Relaxed structures: F-43m CdSe(100) on R-3m CuCrO2(1-102)

2 cells of CdSe(100) on 2 of CuCrO2(1-102), with [001] along [11-20]; the film is strained by −2.4% and −2.8% in the plane and +3.8% along its normal. The learned potential PET-MAD placed the film on the substrate, for up to three pairs of terminations. DFT then relaxed up to 6 Å on each side of the interface, with the rest of the substrate held and the rest of the film rigid, and the same atoms of each slab alone.

The interface (16 Cd, 16 Cr, 16 Cu, 32 O and 16 Se atoms), relaxed in r2SCAN+rVV10:
96
Lattice="5.9385 0 0 0 5.962 0 0 0 56" pbc="T T F"
O 0.002 3.904 6.564
O 2.971 3.904 6.564
Cu 0.001 5.671 7.134
Cu 2.971 5.671 7.134
Cr 1.486 2.896 7.153
Cr 4.455 2.896 7.153
O 2.968 1.534 7.528
O 5.937 1.534 7.528
O 1.485 3.154 9.07
O 4.454 3.154 9.07
Cr 2.968 1.928 9.511
Cr 5.938 1.928 9.511
Cu 1.486 4.929 9.563
Cu 4.455 4.929 9.563
O 1.484 0.74 10.044
O 4.453 0.74 10.044
O 0 2.414 11.455
O 2.969 2.414 11.455
Cr 1.485 1.199 11.97
Cr 4.454 1.199 11.97
Cu 0 4.18 11.97
Cu 2.969 4.18 11.97
O 0 5.946 12.485
O 2.969 5.946 12.485
O 1.485 1.718 13.887
O 4.454 1.718 13.887
Cr 0 0.502 14.402
Cr 2.969 0.502 14.402
Cu 1.485 3.484 14.402
Cu 4.454 3.484 14.402
O 1.485 5.25 14.916
O 4.454 5.25 14.916
O 0 1.021 16.319
O 2.969 1.021 16.319
Cu 0 2.787 16.833
Cu 2.969 2.787 16.833
Cr 1.485 5.768 16.833
Cr 4.454 5.768 16.833
O 0 4.553 17.348
O 2.969 4.553 17.348
O 1.485 0.324 18.75
O 4.454 0.324 18.75
Cu 1.485 2.09 19.265
Cu 4.454 2.09 19.265
Cr 0 5.071 19.265
Cr 2.969 5.071 19.265
O 1.481 3.857 19.781
O 4.458 3.857 19.782
O 2.971 5.547 21.189
O 0.002 5.562 21.192
Cu 2.979 1.342 21.702
Cu 5.931 1.359 21.737
Cr 1.478 4.348 21.71
Cr 4.466 4.349 21.707
O 2.973 3.124 22.151
O 5.937 3.135 22.238
O 1.49 4.777 23.649
O 4.464 4.802 23.653
Cu 1.493 0.613 23.95
Cr 3.005 3.503 24.017
Cu 4.441 0.639 24.059
Cr 5.928 3.534 24.172
O 1.521 2.35 24.507
O 4.433 2.39 24.558
Cd 1.628 1.948 26.728
Se 3.405 0.229 27.033
Se 5.921 3.843 27.009
Cd 4.634 2.028 28.537
Cd 1.715 5.03 28.695
Se 0.193 0.59 30.209
Se 3.196 3.484 30.219
Cd 1.699 2.034 31.795
Cd 4.668 5.015 31.795
Se 3.183 0.543 33.381
Se 0.214 3.524 33.381
Cd 4.668 2.034 34.967
Cd 1.699 5.015 34.967
Se 0.214 0.543 36.553
Se 3.183 3.524 36.553
Cd 1.699 2.034 38.139
Cd 4.668 5.015 38.139
Se 3.183 0.543 39.726
Se 0.214 3.524 39.726
Cd 4.668 2.034 41.312
Cd 1.699 5.015 41.312
Se 0.214 0.543 42.898
Se 3.183 3.524 42.898
Cd 1.699 2.034 44.484
Cd 4.668 5.015 44.484
Se 3.189 0.531 46.06
Se 0.199 3.527 46.062
Cd 4.66 2.031 47.667
Cd 1.695 5.01 47.662
Se 0.453 0.78 49.276
Se 2.944 3.288 49.282
Cd 4.665 5.018 49.433

The strained slab of F-43m CdSe(100) alone (16 Cd and 16 Se atoms), relaxed in r2SCAN+rVV10:
32
Lattice="5.9385 0 0 0 5.962 0 0 0 35.84" pbc="T T F"
Cd 1.701 2.045 6.627
Se 3.426 0.32 6.777
Se 5.921 3.775 6.781
Cd 4.675 2.044 8.396
Cd 1.707 5.027 8.394
Se 0.23 0.564 9.999
Se 3.182 3.529 9.998
Cd 1.707 2.045 11.575
Cd 4.676 5.026 11.575
Se 3.192 0.554 13.161
Se 0.223 3.535 13.161
Cd 4.676 2.045 14.747
Cd 1.707 5.026 14.747
Se 0.223 0.554 16.334
Se 3.192 3.535 16.334
Cd 1.707 2.045 17.92
Cd 4.676 5.026 17.92
Se 3.192 0.554 19.506
Se 0.223 3.535 19.506
Cd 4.676 2.045 21.092
Cd 1.707 5.026 21.092
Se 0.223 0.554 22.678
Se 3.192 3.535 22.678
Cd 1.707 2.045 24.264
Cd 4.676 5.026 24.264
Se 3.197 0.542 25.841
Se 0.208 3.538 25.842
Cd 4.668 2.042 27.447
Cd 1.703 5.021 27.442
Se 0.461 0.791 29.056
Se 2.952 3.299 29.063
Cd 4.673 5.029 29.213

The interface (16 Cd, 16 Cr, 16 Cu, 32 O and 16 Se atoms), relaxed in r2SCAN+rVV10:
96
Lattice="5.9385 0 0 0 5.962 0 0 0 60.48" pbc="T T F"
O 0.002 3.904 7.776
O 2.971 3.904 7.776
Cu 0.001 5.671 8.346
Cu 2.971 5.671 8.346
Cr 1.486 2.896 8.364
Cr 4.455 2.896 8.364
O 2.968 1.534 8.739
O 5.937 1.534 8.739
O 1.485 3.154 10.281
O 4.454 3.154 10.281
Cr 2.968 1.928 10.722
Cr 5.938 1.928 10.722
Cu 1.486 4.929 10.774
Cu 4.455 4.929 10.774
O 1.484 0.74 11.255
O 4.453 0.74 11.255
O 0 2.414 12.666
O 2.969 2.414 12.666
Cr 1.485 1.199 13.181
Cr 4.454 1.199 13.181
Cu 0 4.18 13.181
Cu 2.969 4.18 13.181
O 0 5.946 13.696
O 2.969 5.946 13.696
O 1.485 1.718 15.098
O 4.454 1.718 15.098
Cr 0 0.502 15.613
Cr 2.969 0.502 15.613
Cu 1.485 3.484 15.613
Cu 4.454 3.484 15.613
O 1.485 5.25 16.127
O 4.454 5.25 16.127
O 0 1.021 17.53
O 2.969 1.021 17.53
Cu 0 2.787 18.045
Cu 2.969 2.787 18.045
Cr 1.485 5.768 18.045
Cr 4.454 5.768 18.045
O 0 4.553 18.559
O 2.969 4.553 18.559
O 1.485 0.324 19.962
O 4.454 0.324 19.962
Cu 1.485 2.09 20.476
Cu 4.454 2.09 20.476
Cr 0 5.071 20.476
Cr 2.969 5.071 20.476
O 1.483 3.854 20.992
O 4.456 3.855 20.988
O 0.001 5.569 22.404
O 2.965 5.558 22.395
Cr 1.478 4.354 22.916
Cr 4.455 4.357 22.914
Cu 2.971 1.346 22.96
Cu 5.936 1.366 22.96
O 2.974 3.13 23.42
O 5.933 3.139 23.46
O 1.514 4.874 24.82
O 4.413 4.862 24.803
Cu 1.499 0.734 25.277
Cu 4.413 0.713 25.303
Cr 2.94 3.555 25.289
Cr 0.008 3.684 25.379
O 1.478 2.483 25.876
O 4.435 2.462 25.995
Se 5.655 5.147 27.453
Cd 4.973 2.718 28.202
Cd 1.52 5.487 29.174
Se 3.374 4.154 30.239
Se 0.178 1.524 30.269
Cd 4.601 5.918 31.801
Cd 1.692 2.984 31.868
Se 3.127 1.433 33.42
Se 0.158 4.414 33.42
Cd 4.611 2.924 35.006
Cd 1.642 5.904 35.006
Se 0.158 1.433 36.592
Se 3.127 4.414 36.592
Cd 1.642 2.924 38.178
Cd 4.611 5.904 38.178
Se 3.127 1.433 39.765
Se 0.158 4.414 39.765
Cd 4.611 2.924 41.351
Cd 1.642 5.904 41.351
Se 0.158 1.433 42.937
Se 3.127 4.414 42.937
Cd 1.642 2.924 44.523
Cd 4.611 5.904 44.523
Se 3.127 1.433 46.109
Se 0.158 4.414 46.109
Cd 4.622 2.939 47.693
Cd 1.631 5.888 47.692
Se 0.162 1.434 49.283
Se 3.129 4.418 49.292
Cd 4.282 0.289 50.819
Cd 1.981 2.591 50.818
Se 3.1 1.409 52.705

The strained slab of F-43m CdSe(100) alone (16 Cd and 16 Se atoms), relaxed in r2SCAN+rVV10:
32
Lattice="5.9385 0 0 0 5.962 0 0 0 40.32" pbc="T T F"
Se 0.168 4.422 7.218
Cd 4.956 3.28 9.113
Cd 1.309 5.573 9.113
Se 0.161 1.444 10.632
Se 3.131 4.426 10.642
Cd 1.662 2.913 12.233
Cd 4.608 5.928 12.235
Se 3.132 1.44 13.816
Se 0.163 4.42 13.816
Cd 4.616 2.93 15.402
Cd 1.647 5.911 15.402
Se 0.163 1.44 16.989
Se 3.132 4.42 16.989
Cd 1.647 2.93 18.575
Cd 4.616 5.911 18.575
Se 3.132 1.44 20.161
Se 0.163 4.42 20.161
Cd 4.616 2.93 21.747
Cd 1.647 5.911 21.747
Se 0.163 1.44 23.333
Se 3.132 4.42 23.333
Cd 1.647 2.93 24.919
Cd 4.616 5.911 24.919
Se 3.132 1.44 26.506
Se 0.163 4.42 26.506
Cd 4.627 2.946 28.09
Cd 1.636 5.895 28.088
Se 0.167 1.441 29.68
Se 3.134 4.425 29.688
Cd 4.287 0.296 31.215
Cd 1.986 2.598 31.214
Se 3.105 1.416 33.102
